Relaxed surfaces of NbNaN2 (I-42d)

Miller indices refer to the conventional cell with roughly a = 5.3 Å, c = 9.0 Å. A slab's termination, or an adsorbate's site, needn't be the most stable one. Unless it was free, the lattice is the bulk crystal's, which may come from another functional.

A (101) slab with H added as an adsorbate (1 H, 16 N, 8 Na and 8 Nb atoms, net moment 1 μB), relaxed in r2SCAN with the first 19 atoms held:
33
Lattice="5.3334 0 0 0 10.264 0 0 0 23.9337" pbc="T T F"
N 0.859 7.576 6.486
Na 0.429 9.905 6.572
Na 2.514 5.926 6.742
N 1.423 3.614 7.522
Nb 2.614 2.194 7.806
Nb 0.001 7.489 8.036
N 4.031 9.007 7.967
N 4.448 5.66 8.26
N 1.663 0.745 8.473
Nb 5.309 4.101 8.805
N 3.927 2.685 9.05
Nb 2.632 9.358 9.188
N 1.396 7.922 9.42
Na 2.677 5.979 10.041
Na 5.251 0.952 10.172
N 0.803 4.36 10.524
N 3.47 9.727 10.91
Na 2.584 2.871 11.262
Na 0.01 8.108 11.393
N 4.043 6.19 12.072
Nb 5.304 4.741 12.247
N 1.329 1.108 12.395
Nb 2.658 9.945 12.635
N 4.355 3.134 12.932
N 1.804 8.316 13.156
N 1.398 5.183 13.419
Nb 5.242 1.569 13.549
Nb 2.701 6.589 13.461
N 4.084 0.112 13.9
Na 2.802 3.777 14.665
Na 5.21 8.318 14.652
N 3.572 6.499 15.11
H 3.68 6.394 16.11

A (101) slab with H added as an adsorbate (1 H, 16 N, 8 Na and 8 Nb atoms, net moment 1 μB), relaxed in r2SCAN with the first 19 atoms held:
33
Lattice="5.3334 0 0 0 10.264 0 0 0 23.9337" pbc="T T F"
N 0.859 7.576 6.486
Na 0.429 9.905 6.572
Na 2.514 5.926 6.742
N 1.423 3.614 7.522
Nb 2.614 2.194 7.806
Nb 0.001 7.489 8.036
N 4.031 9.007 7.967
N 4.448 5.66 8.26
N 1.663 0.745 8.473
Nb 5.309 4.101 8.805
N 3.927 2.685 9.05
Nb 2.632 9.358 9.188
N 1.396 7.922 9.42
Na 2.677 5.979 10.041
Na 5.251 0.952 10.172
N 0.803 4.36 10.524
N 3.47 9.727 10.91
Na 2.584 2.871 11.262
Na 0.01 8.108 11.393
N 4.004 6.12 11.927
Nb 5.255 4.732 12.202
N 1.302 1.144 12.386
Nb 2.654 9.996 12.639
N 4.301 3.174 12.911
N 1.825 8.403 13.218
Nb 2.747 6.635 13.397
Nb 5.236 1.626 13.551
N 1.273 5.198 13.618
N 4.095 0.178 13.898
H 0.704 5.398 14.452
Na 5.177 8.412 14.777
Na 3.089 4.071 14.876
N 3.714 6.507 14.873

A (101) slab with H added as an adsorbate (1 H, 16 N, 8 Na and 8 Nb atoms, net moment 1 μB), relaxed in r2SCAN with the first 19 atoms held:
33
Lattice="5.3334 0 0 0 10.264 0 0 0 23.9337" pbc="T T F"
N 0.859 7.576 6.486
Na 0.429 9.905 6.572
Na 2.514 5.926 6.742
N 1.423 3.614 7.522
Nb 2.614 2.194 7.806
Nb 0.001 7.489 8.036
N 4.031 9.007 7.967
N 4.448 5.66 8.26
N 1.663 0.745 8.473
Nb 5.309 4.101 8.805
N 3.927 2.685 9.05
Nb 2.632 9.358 9.188
N 1.396 7.922 9.42
Na 2.677 5.979 10.041
Na 5.251 0.952 10.172
N 0.803 4.36 10.524
N 3.47 9.727 10.91
Na 2.584 2.871 11.262
Na 0.01 8.108 11.393
N 4.027 6.199 12.029
Nb 5.299 4.722 12.244
N 1.323 1.117 12.39
Nb 2.665 9.965 12.641
N 4.359 3.121 12.921
N 1.806 8.352 13.2
N 1.369 5.157 13.408
Nb 2.691 6.589 13.363
Nb 5.29 1.605 13.601
N 4.114 0.15 13.877
Na 2.755 3.811 14.789
Na 5.191 8.359 14.755
N 3.716 6.431 14.952
H 0.805 2.099 15.174

A (101) slab (16 N, 8 Na and 8 Nb atoms), relaxed in r2SCAN with the first 19 atoms held:
32
Lattice="5.3334 0 0 0 10.264 0 0 0 23.9337" pbc="T T F"
N 0.859 7.576 6.486
Na 0.429 9.905 6.572
Na 2.514 5.926 6.742
N 1.423 3.614 7.522
Nb 2.614 2.194 7.806
Nb 0.001 7.489 8.036
N 4.031 9.007 7.967
N 4.448 5.66 8.26
N 1.663 0.745 8.473
Nb 5.309 4.101 8.805
N 3.927 2.685 9.05
Nb 2.632 9.358 9.188
N 1.396 7.922 9.42
Na 2.677 5.979 10.041
Na 5.251 0.952 10.172
N 0.803 4.36 10.524
N 3.47 9.727 10.91
Na 2.584 2.871 11.262
Na 0.01 8.108 11.393
N 4.063 6.164 12.005
Nb 5.297 4.729 12.244
N 1.264 1.138 12.388
Nb 2.645 9.984 12.631
N 4.331 3.076 12.96
N 1.786 8.425 13.178
Nb 2.672 6.594 13.392
N 1.365 5.081 13.462
Nb 5.283 1.628 13.629
N 4.096 0.205 13.911
Na 5.186 8.156 14.694
Na 3.097 4.177 14.86
N 3.533 6.496 14.939

A (101) slab (16 N, 8 Na and 8 Nb atoms), relaxed in HSE06+D4 with the first 19 atoms held:
32
Lattice="5.3334 0 0 0 10.264 0 0 0 23.9337" pbc="T T F"
N 0.859 7.576 6.486
Na 0.429 9.905 6.572
Na 2.514 5.926 6.742
N 1.423 3.614 7.522
Nb 2.614 2.194 7.806
Nb 0.001 7.489 8.036
N 4.031 9.007 7.967
N 4.448 5.66 8.26
N 1.663 0.745 8.473
Nb 5.309 4.101 8.805
N 3.927 2.685 9.05
Nb 2.632 9.358 9.188
N 1.396 7.922 9.42
Na 2.677 5.979 10.041
Na 5.251 0.952 10.172
N 0.803 4.36 10.524
N 3.47 9.727 10.91
Na 2.584 2.871 11.262
Na 0.01 8.108 11.393
N 4.075 6.165 11.985
Nb 5.306 4.744 12.229
N 1.256 1.133 12.375
Nb 2.635 9.984 12.607
N 4.353 3.089 12.954
N 1.804 8.429 13.157
N 1.365 5.123 13.418
Nb 2.691 6.606 13.36
Nb 5.271 1.624 13.593
N 4.076 0.231 13.869
Na 5.252 8.043 14.676
Na 3.087 4.188 14.811
N 3.531 6.496 14.902

A (101) slab with H added as an adsorbate (1 H, 16 N, 8 Na and 8 Nb atoms, net moment 1 μB), relaxed in HSE06+D4 with the first 19 atoms held:
33
Lattice="5.3334 0 0 0 10.264 0 0 0 23.9337" pbc="T T F"
N 0.859 7.576 6.486
Na 0.429 9.905 6.572
Na 2.514 5.926 6.742
N 1.423 3.614 7.522
Nb 2.614 2.194 7.806
Nb 0.001 7.489 8.036
N 4.031 9.007 7.967
N 4.448 5.66 8.26
N 1.663 0.745 8.473
Nb 5.309 4.101 8.805
N 3.927 2.685 9.05
Nb 2.632 9.358 9.188
N 1.396 7.922 9.42
Na 2.677 5.979 10.041
Na 5.251 0.952 10.172
N 0.803 4.36 10.524
N 3.47 9.727 10.91
Na 2.584 2.871 11.262
Na 0.01 8.108 11.393
N 4.045 6.184 12.053
Nb 5.307 4.753 12.23
N 1.337 1.105 12.381
Nb 2.657 9.945 12.616
N 4.374 3.146 12.908
N 1.818 8.321 13.126
N 1.398 5.209 13.381
Nb 2.706 6.596 13.425
Nb 5.232 1.565 13.493
N 4.076 0.125 13.865
Na 2.759 3.732 14.572
Na 5.213 8.326 14.611
N 3.57 6.528 15.059
H 3.696 6.386 16.05
